Relaxed structures from a DFT study of Zr(CH3)2 adsorbed on Si-terminated ZrSi2(021) (axes c < a < b)

They can include metastable forms and reference structures, such as a clean host or a free molecule. Learned potentials proposed many of the starting structures, and made any amorphous part.

A slab (C2H6Si36Zr19), relaxed in rev-vdW-DF2 with the first 30 atoms held:
63
Lattice="9.9472 0 0 -3.7619 9.2084 0 0 0 25" pbc="T T F"
Si 2.498 0.55 6
Si 4.559 3.619 6
Si 6.621 6.689 6
Si 7.399 1.712 6.352
Si -0.487 4.781 6.352
Si 1.575 7.851 6.352
Zr 9.669 0.187 7.045
Zr 1.783 3.256 7.045
Zr 3.845 6.326 7.045
Zr 4.782 1.242 7.301
Zr 6.844 4.311 7.301
Zr -1.041 7.381 7.301
Si -0.833 2.787 7.994
Si 1.229 5.856 7.994
Si 3.291 8.926 7.994
Si 2.007 0.879 8.345
Si 4.068 3.949 8.345
Si 6.13 7.018 8.345
Si 5.917 2.707 9.291
Si -1.969 5.777 9.291
Si 0.093 8.846 9.291
Si 8.756 0.8 9.642
Si 0.871 3.869 9.642
Si 2.932 6.939 9.642
Zr 3.141 2.345 10.335
Zr 5.202 5.414 10.335
Zr -2.683 8.484 10.335
Zr 6.14 0.33 10.591
Zr 8.202 3.4 10.591
Zr 0.316 6.469 10.591
Si 0.525 1.878 11.27
Si 2.576 4.943 11.253
Si 4.629 8.021 11.278
Si 5.398 3.064 11.665
Si -2.479 6.113 11.672
Si -0.42 9.188 11.655
Si 7.189 1.816 12.586
Si -0.636 4.88 12.585
Si 1.396 8.014 12.598
Si 2.233 3.022 12.928
Si 4.357 6.027 12.998
Si -3.592 9.022 13.021
Zr -1.245 7.488 13.645
Zr 4.514 1.442 13.663
Zr -0.469 2.443 13.747
Zr 6.647 4.459 13.672
Zr 1.694 5.655 13.764
Zr 3.727 8.628 13.853
Si 1.849 0.88 14.511
Si 3.976 4.102 14.56
Si 5.939 7.103 14.561
Si 7.009 1.96 14.929
Si 1.186 8.134 14.943
Si -0.727 4.944 14.969
Zr 1.743 3.287 15.771
C 1.576 0.776 16.48
H -2.951 9.192 16.54
H 2.496 0.424 16.973
H 1.141 1.586 17.119
C 1.308 3.938 17.876
H 1.44 5.037 17.873
H 0.313 3.725 18.3
H 2.067 3.516 18.564

A slab (C2H6Si36Zr19), relaxed in rev-vdW-DF2 with the first 30 atoms held:
63
Lattice="9.9472 0 0 -3.7619 9.2084 0 0 0 25" pbc="T T F"
Si 2.498 0.55 6
Si 4.559 3.619 6
Si 6.621 6.689 6
Si 7.399 1.712 6.352
Si -0.487 4.781 6.352
Si 1.575 7.851 6.352
Zr 9.669 0.187 7.045
Zr 1.783 3.256 7.045
Zr 3.845 6.326 7.045
Zr 4.782 1.242 7.301
Zr 6.844 4.311 7.301
Zr -1.041 7.381 7.301
Si -0.833 2.787 7.994
Si 1.229 5.856 7.994
Si 3.291 8.926 7.994
Si 2.007 0.879 8.345
Si 4.068 3.949 8.345
Si 6.13 7.018 8.345
Si 5.917 2.707 9.291
Si -1.969 5.777 9.291
Si 0.093 8.846 9.291
Si 8.756 0.8 9.642
Si 0.871 3.869 9.642
Si 2.932 6.939 9.642
Zr 3.141 2.345 10.335
Zr 5.202 5.414 10.335
Zr -2.683 8.484 10.335
Zr 6.14 0.33 10.591
Zr 8.202 3.4 10.591
Zr 0.316 6.469 10.591
Si 0.513 1.88 11.27
Si 2.573 4.955 11.312
Si 4.629 8.023 11.277
Si 5.407 3.054 11.65
Si -2.455 6.116 11.655
Si -0.42 9.177 11.662
Si 7.214 1.822 12.585
Si -0.6 4.876 12.574
Si 1.413 7.955 12.594
Si 2.243 2.953 12.971
Si 4.338 6.038 12.992
Si -3.576 9.042 12.984
Zr 4.546 1.398 13.625
Zr 6.655 4.465 13.601
Zr -1.249 7.493 13.665
Zr -0.421 2.465 13.805
Zr 3.737 8.641 13.856
Zr 1.687 5.594 13.961
Si 1.805 0.878 14.504
Si 4.092 4.045 14.461
Si 5.952 7.135 14.555
Si 7.016 1.974 14.924
Si -0.874 4.968 14.916
Si 1.194 8.191 14.917
Zr 2.137 3.164 15.916
C 1.793 5.236 16.649
H 1.583 6.312 16.637
H 2.776 5.12 17.168
H 0.992 4.784 17.29
H 3.684 1.294 17.435
C 3.02 2.131 17.703
H 2.162 1.708 18.264
H 3.57 2.811 18.375

A slab (C2H6Si36Zr19), relaxed in rev-vdW-DF2 with the first 30 atoms held:
63
Lattice="9.9472 0 0 -3.7619 9.2084 0 0 0 25" pbc="T T F"
Si 2.498 0.55 6
Si 4.559 3.619 6
Si 6.621 6.689 6
Si 7.399 1.712 6.352
Si -0.487 4.781 6.352
Si 1.575 7.851 6.352
Zr 9.669 0.187 7.045
Zr 1.783 3.256 7.045
Zr 3.845 6.326 7.045
Zr 4.782 1.242 7.301
Zr 6.844 4.311 7.301
Zr -1.041 7.381 7.301
Si -0.833 2.787 7.994
Si 1.229 5.856 7.994
Si 3.291 8.926 7.994
Si 2.007 0.879 8.345
Si 4.068 3.949 8.345
Si 6.13 7.018 8.345
Si 5.917 2.707 9.291
Si -1.969 5.777 9.291
Si 0.093 8.846 9.291
Si 8.756 0.8 9.642
Si 0.871 3.869 9.642
Si 2.932 6.939 9.642
Zr 3.141 2.345 10.335
Zr 5.202 5.414 10.335
Zr -2.683 8.484 10.335
Zr 6.14 0.33 10.591
Zr 8.202 3.4 10.591
Zr 0.316 6.469 10.591
Si 0.521 1.884 11.265
Si 2.577 4.944 11.265
Si 4.622 8.031 11.254
Si 3.34 0.016 11.703
Si 5.372 3.041 11.703
Si -2.478 6.119 11.652
Si 7.197 1.83 12.602
Si -0.641 4.885 12.572
Si 1.39 7.993 12.602
Si 4.338 6.066 12.943
Si -3.613 9.038 12.943
Si 2.268 2.931 12.995
Zr 6.656 4.477 13.641
Zr -1.265 7.492 13.64
Zr -0.41 2.482 13.783
Zr 1.672 5.58 13.782
Zr 4.535 1.408 13.873
Zr 3.724 8.634 13.866
Si 1.732 0.809 14.467
Si 4.03 4.23 14.466
Si 5.951 7.139 14.531
Si 7.093 1.985 14.946
Si -0.818 5.004 14.922
Si 1.207 8.03 14.946
Zr 2.268 2.932 15.916
H 4.936 1.138 16.286
C 4.045 1.737 16.566
H 3.439 1.053 17.2
H 4.451 2.558 17.198
C 1.412 3.517 17.903
H 0.358 3.182 17.951
H 1.404 4.622 17.97
H 1.933 3.126 18.792

A slab (C2H6Si36Zr19), relaxed in rev-vdW-DF2 with the first 30 atoms held:
63
Lattice="9.9472 0 0 -3.7619 9.2084 0 0 0 25" pbc="T T F"
Si 2.498 0.55 6
Si 4.559 3.619 6
Si 6.621 6.689 6
Si 7.399 1.712 6.352
Si -0.487 4.781 6.352
Si 1.575 7.851 6.352
Zr 9.669 0.187 7.045
Zr 1.783 3.256 7.045
Zr 3.845 6.326 7.045
Zr 4.782 1.242 7.301
Zr 6.844 4.311 7.301
Zr -1.041 7.381 7.301
Si -0.833 2.787 7.994
Si 1.229 5.856 7.994
Si 3.291 8.926 7.994
Si 2.007 0.879 8.345
Si 4.068 3.949 8.345
Si 6.13 7.018 8.345
Si 5.917 2.707 9.291
Si -1.969 5.777 9.291
Si 0.093 8.846 9.291
Si 8.756 0.8 9.642
Si 0.871 3.869 9.642
Si 2.932 6.939 9.642
Zr 3.141 2.345 10.335
Zr 5.202 5.414 10.335
Zr -2.683 8.484 10.335
Zr 6.14 0.33 10.591
Zr 8.202 3.4 10.591
Zr 0.316 6.469 10.591
Si 0.528 1.88 11.27
Si 2.578 4.949 11.255
Si 4.626 8.02 11.279
Si 5.398 3.067 11.662
Si -2.482 6.113 11.671
Si -0.419 9.186 11.65
Si 7.187 1.819 12.586
Si -0.64 4.882 12.583
Si 1.396 8.009 12.596
Si 2.24 3.006 12.946
Si 4.354 6.025 13.012
Si -3.609 9.015 13.015
Zr 4.524 1.433 13.647
Zr -1.253 7.495 13.643
Zr 6.645 4.463 13.674
Zr -0.463 2.446 13.751
Zr 1.688 5.642 13.767
Zr 3.723 8.627 13.855
Si 1.85 0.911 14.467
Si 3.966 4.091 14.572
Si 5.946 7.122 14.573
Si 7.01 1.964 14.929
Si 1.184 8.131 14.941
Si -0.744 4.953 14.959
Zr 1.732 3.275 15.802
C 1.897 0.989 16.526
H -1.811 9.11 16.672
H 2.827 1.382 17.001
H 0.995 1.319 17.085
C 1.159 4.048 17.831
H 1.274 5.147 17.837
H 0.131 3.819 18.159
H 1.856 3.636 18.586

A slab (C2H6Si36Zr19), relaxed in rev-vdW-DF2 with the first 30 atoms held:
63
Lattice="9.9472 0 0 -3.7619 9.2084 0 0 0 25" pbc="T T F"
Si 2.498 0.55 6
Si 4.559 3.619 6
Si 6.621 6.689 6
Si 7.399 1.712 6.352
Si -0.487 4.781 6.352
Si 1.575 7.851 6.352
Zr 9.669 0.187 7.045
Zr 1.783 3.256 7.045
Zr 3.845 6.326 7.045
Zr 4.782 1.242 7.301
Zr 6.844 4.311 7.301
Zr -1.041 7.381 7.301
Si -0.833 2.787 7.994
Si 1.229 5.856 7.994
Si 3.291 8.926 7.994
Si 2.007 0.879 8.345
Si 4.068 3.949 8.345
Si 6.13 7.018 8.345
Si 5.917 2.707 9.291
Si -1.969 5.777 9.291
Si 0.093 8.846 9.291
Si 8.756 0.8 9.642
Si 0.871 3.869 9.642
Si 2.932 6.939 9.642
Zr 3.141 2.345 10.335
Zr 5.202 5.414 10.335
Zr -2.683 8.484 10.335
Zr 6.14 0.33 10.591
Zr 8.202 3.4 10.591
Zr 0.316 6.469 10.591
Si 0.509 1.883 11.312
Si 2.578 4.953 11.27
Si 4.633 8.028 11.277
Si 5.417 3.058 11.662
Si -2.466 6.099 11.655
Si -0.421 9.187 11.65
Si 7.241 1.822 12.594
Si -0.618 4.85 12.574
Si 1.403 7.98 12.585
Si 2.239 2.946 12.971
Si 4.347 6.03 12.984
Si -3.587 9.048 12.992
Zr 4.549 1.402 13.625
Zr -1.255 7.497 13.601
Zr 6.661 4.461 13.665
Zr 1.683 5.597 13.805
Zr 3.723 8.62 13.857
Zr -0.417 2.461 13.961
Si 1.927 0.821 14.461
Si 3.993 4.136 14.504
Si 5.955 7.139 14.555
Si 6.94 1.936 14.917
Si -0.806 5.069 14.916
Si 1.187 8.106 14.924
Zr 2.003 2.963 15.916
H 8.826 2.287 16.634
C -0.045 2.499 16.648
H 0.432 1.632 17.167
H 0.069 3.41 17.29
H 4.33 2.29 17.448
C 3.287 2.532 17.707
H 2.889 1.726 18.346
H 3.3 3.469 18.3
